Relaxed surfaces of Ru2CuCl6 (Cm)

Miller indices refer to the conventional cell with roughly a = 6.1 Å, b = 10.5 Å, c = 6.1 Å, beta = 110.1°. A slab's termination, or an adsorbate's site, needn't be the most stable one. Unless it was free, the lattice is the bulk crystal's, which may come from another functional.

A (010) slab (24 Cl, 4 Cu and 8 Ru atoms, net moment 2 μB), relaxed in r2SCAN:
36
Lattice="6.1939 0 0 -1.7217 11.5471 0 0 0 24.6987" pbc="T T F"
Cl 4.479 7.058 7.139
Cl 2.176 10.171 7.14
Cu 2.658 8.115 7.695
Cl 5.077 1.183 8.94
Ru 5.282 5.864 9.015
Cl -0.668 10.169 9.027
Ru 1.38 11.353 8.974
Cl 3.301 4.557 9.059
Cl 1.139 7.134 9.102
Cl 1.952 1.31 10.407
Cl 0.231 4.502 10.576
Cl 4.18 7.173 10.596
Cl 2.47 10.23 10.594
Ru 2.218 5.792 10.746
Ru 4.433 11.488 10.654
Cu 3.044 2.048 12.241
Cl 5.251 1.471 12.267
Cl -0.703 10.147 12.347
Cl 3.263 4.378 12.355
Cl 1.302 7.249 12.432
Cu -0.907 7.816 12.459
Ru 6.172 0.017 13.954
Ru 2.202 5.716 14.047
Cl 1.94 1.401 14.103
Cl 0.239 4.457 14.102
Cl 2.462 10.275 14.132
Cl 4.193 7.084 14.295
Cl 5.092 1.362 15.598
Cl -0.662 10.335 15.645
Ru 3.039 0.093 15.691
Cl 3.292 4.398 15.677
Ru 5.343 5.578 15.726
Cl 1.123 6.961 15.759
Cu 0.412 2.345 16.999
Cl 2.238 1.296 17.563
Cl -0.048 4.405 17.56

A (010) slab with H added as an adsorbate (24 Cl, 4 Cu, 1 H and 8 Ru atoms, net moment 3 μB), relaxed in r2SCAN with the first 21 atoms held:
37
Lattice="6.1939 0 0 -1.7217 11.5471 0 0 0 24.6987" pbc="T T F"
Cl 4.479 7.058 5.889
Cl 2.176 10.171 5.89
Cu 2.658 8.115 6.445
Cl 5.077 1.183 7.69
Ru 1.38 11.353 7.724
Cl 3.301 4.557 7.809
Ru 5.282 5.864 7.765
Cl -0.668 10.169 7.777
Cl 1.139 7.134 7.852
Cl 1.952 1.31 9.157
Cl 0.231 4.502 9.326
Cl 4.18 7.173 9.346
Cl 2.47 10.23 9.344
Ru 4.433 11.488 9.404
Ru 2.218 5.792 9.496
Cl 5.251 1.471 11.017
Cu 3.044 2.048 10.991
Cl 3.263 4.378 11.105
Cl -0.703 10.147 11.097
Cl 1.302 7.249 11.182
Cu -0.907 7.816 11.209
Ru 6.176 0.005 12.729
Cl 1.866 1.491 12.809
Cl 0.231 4.475 12.825
Ru 2.197 5.711 12.793
Cl 2.454 10.262 12.913
Cl 4.193 7.08 13.053
Cl 5.115 1.328 14.391
Cl 3.293 4.379 14.414
Cl -0.64 10.33 14.401
Ru 5.344 5.558 14.461
Cl 1.117 6.952 14.511
Ru 1.377 11.538 14.549
H 2.03 10.61 15.63
Cu 0.471 2.287 15.751
Cl -0.028 4.362 16.274
Cl 2.294 1.259 16.357

A (010) slab with H added as an adsorbate (24 Cl, 4 Cu, 1 H and 8 Ru atoms, net moment 3 μB), relaxed in r2SCAN with the first 21 atoms held:
37
Lattice="6.1939 0 0 -1.7217 11.5471 0 0 0 24.6987" pbc="T T F"
Cl 4.479 7.058 5.889
Cl 2.176 10.171 5.89
Cu 2.658 8.115 6.445
Cl 5.077 1.183 7.69
Ru 1.38 11.353 7.724
Cl 3.301 4.557 7.809
Ru 5.282 5.864 7.765
Cl -0.668 10.169 7.777
Cl 1.139 7.134 7.852
Cl 1.952 1.31 9.157
Cl 0.231 4.502 9.326
Cl 4.18 7.173 9.346
Cl 2.47 10.23 9.344
Ru 4.433 11.488 9.404
Ru 2.218 5.792 9.496
Cl 5.251 1.471 11.017
Cu 3.044 2.048 10.991
Cl 3.263 4.378 11.105
Cl -0.703 10.147 11.097
Cl 1.302 7.249 11.182
Cu -0.907 7.816 11.209
Cl 0.253 4.507 12.507
Ru 6.106 0.025 12.744
Cl 1.86 1.405 12.828
Ru 2.265 5.706 12.775
Cl 2.367 10.315 12.974
Cl 4.259 7.056 13.121
Cl 3.34 4.251 14.308
Ru 2.945 0.221 14.447
Cl 5.013 1.345 14.373
Ru -0.69 5.22 14.542
Cl -0.719 10.39 14.456
Cl 1.212 6.677 14.628
H -0.128 3.722 14.692
Cu 0.659 3.369 16.11
Cl 2.024 1.658 16.173
Cl -0.615 4.984 16.912

A (010) slab with CO added as an adsorbate (1 C, 24 Cl, 4 Cu, 1 O and 8 Ru atoms, net moment 2 μB), relaxed in r2SCAN with the first 21 atoms held:
38
Lattice="6.1939 0 0 -1.7217 11.5471 0 0 0 24.6987" pbc="T T F"
Cl 4.479 7.058 5.889
Cl 2.176 10.171 5.89
Cu 2.658 8.115 6.445
Cl 5.077 1.183 7.69
Ru 1.38 11.353 7.724
Cl 3.301 4.557 7.809
Ru 5.282 5.864 7.765
Cl -0.668 10.169 7.777
Cl 1.139 7.134 7.852
Cl 1.952 1.31 9.157
Cl 0.231 4.502 9.326
Cl 4.18 7.173 9.346
Cl 2.47 10.23 9.344
Ru 4.433 11.488 9.404
Ru 2.218 5.792 9.496
Cl 5.251 1.471 11.017
Cu 3.044 2.048 10.991
Cl 3.263 4.378 11.105
Cl -0.703 10.147 11.097
Cl 1.302 7.249 11.182
Cu -0.907 7.816 11.209
Ru 6.161 0.009 12.703
Cl 0.225 4.472 12.838
Ru 2.192 5.715 12.793
Cl 2.438 10.265 12.804
Cl 1.921 1.427 12.855
Cl 4.182 7.086 13.045
Cl 5.059 1.329 14.35
Cl 3.283 4.395 14.422
Cl -0.707 10.308 14.399
Ru 5.332 5.578 14.463
Cl 1.11 6.962 14.503
Ru 1.35 11.487 14.576
Cu 0.369 2.371 15.711
C 2.049 10.365 15.817
Cl 2.183 1.336 16.316
Cl -0.074 4.424 16.306
O 2.484 9.645 16.599

A (010) slab with CO added as an adsorbate (1 C, 24 Cl, 4 Cu, 1 O and 8 Ru atoms, net moment 2 μB), relaxed in r2SCAN with the first 21 atoms held:
38
Lattice="6.1939 0 0 -1.7217 11.5471 0 0 0 24.6987" pbc="T T F"
Cl 4.479 7.058 5.889
Cl 2.176 10.171 5.89
Cu 2.658 8.115 6.445
Cl 5.077 1.183 7.69
Ru 1.38 11.353 7.724
Cl 3.301 4.557 7.809
Ru 5.282 5.864 7.765
Cl -0.668 10.169 7.777
Cl 1.139 7.134 7.852
Cl 1.952 1.31 9.157
Cl 0.231 4.502 9.326
Cl 4.18 7.173 9.346
Cl 2.47 10.23 9.344
Ru 4.433 11.488 9.404
Ru 2.218 5.792 9.496
Cl 5.251 1.471 11.017
Cu 3.044 2.048 10.991
Cl 3.263 4.378 11.105
Cl -0.703 10.147 11.097
Cl 1.302 7.249 11.182
Cu -0.907 7.816 11.209
Ru 6.186 0.029 12.715
Cl 1.956 1.367 12.845
Ru 2.207 5.74 12.83
Cl 0.241 4.402 12.898
Cl 2.478 10.299 12.906
Cl 4.172 7.145 13.018
Ru 3.061 0.13 14.408
Cl 5.116 1.39 14.356
Cl -0.628 10.32 14.397
Cl 3.288 4.463 14.48
Cl 1.148 6.987 14.504
Ru 5.292 5.772 14.681
Cu 0.486 2.397 15.722
C 4.584 6.84 15.977
Cl 2.261 1.258 16.278
Cl 0.008 4.393 16.4
O 4.15 7.519 16.794
